Relaxed crystal structures

LiYO2 (P21/c), relaxed in HSE06:
{"group": "P2_1/c", "cell": {"a": 6.214, "b": 6.068, "c": 6.326, "beta": 120.04}, "sites": [["Li", "4e", 0.2018, 0.1612, 0.4226], ["Y", "4e", 0.2703, 0.6324, 0.5264], ["O", "4e", 0.0503, 0.6056, 0.7365], ["O", "4e", 0.4838, 0.1782, 0.143]]}

Y2BeO4 (Pnma), relaxed in HSE06:
{"group": "Pnma", "cell": {"a": 10.373, "b": 3.528, "c": 9.918}, "sites": [["Y", "4c", 0.0906, 0.25, 0.1801], ["Y", "4c", 0.1177, 0.25, 0.5874], ["Be", "4c", 0.1926, 0.25, 0.874], ["O", "4c", 0.0127, 0.25, 0.3866], ["O", "4c", 0.0447, 0.25, 0.8489], ["O", "4c", 0.2474, 0.25, 0.0174], ["O", "4c", 0.2775, 0.25, 0.7456]]}

YBO3 (Cmcm), relaxed in HSE06:
{"group": "Cmcm", "cell": {"a": 11.324, "b": 6.528, "c": 8.795}, "sites": [["Y", "4a", 0, 0, 0], ["Y", "8e", 0.3295, 0, 0], ["B", "4c", 0, 0.4246, 0.25], ["B", "8g", 0.1201, 0.7858, 0.25], ["O", "4c", 0, 0.8815, 0.25], ["O", "8f", 0, 0.3163, 0.1064], ["O", "8g", 0.1083, 0.557, 0.25], ["O", "16h", 0.1747, 0.159, 0.6082]]}

Y2Si2O7 (P21/m), relaxed in HSE06:
{"group": "P2_1/m", "cell": {"a": 5.048, "b": 8.065, "c": 7.346, "beta": 108.74}, "sites": [["Y", "4f", 0.2319, 0.0078, 0.2517], ["Si", "2e", 0.1542, 0.25, 0.5725], ["Si", "2e", 0.7161, 0.25, 0.1334], ["O", "2e", 0.4316, 0.25, 0.1864], ["O", "2e", 0.9302, 0.25, 0.6862], ["O", "2e", 0.9928, 0.25, 0.3349], ["O", "4f", 0.2147, 0.5848, 0.9657], ["O", "4f", 0.3319, 0.081, 0.5924]]}

NaYO2 (C2/c), relaxed in HSE06:
{"group": "C2/c", "cell": {"a": 6.61, "b": 13.163, "c": 5.934, "beta": 122.64}, "sites": [["Na", "4e", 0, 0.0556, 0.25], ["Na", "4e", 0, 0.8199, 0.25], ["Y", "4e", 0, 0.3067, 0.25], ["Y", "4e", 0, 0.5672, 0.25], ["O", "8f", 0.2051, 0.4365, 0.2052], ["O", "8f", 0.228, 0.3118, 0.7069]]}

YBO3 (Pnma), relaxed in HSE06:
{"group": "Pnma", "cell": {"a": 5.546, "b": 4.962, "c": 7.762}, "sites": [["Y", "4c", 0.2389, 0.25, 0.0865], ["B", "4c", 0.0761, 0.25, 0.7341], ["O", "4c", 0.0903, 0.25, 0.5602], ["O", "8d", 0.083, 0.0131, 0.8238]]}
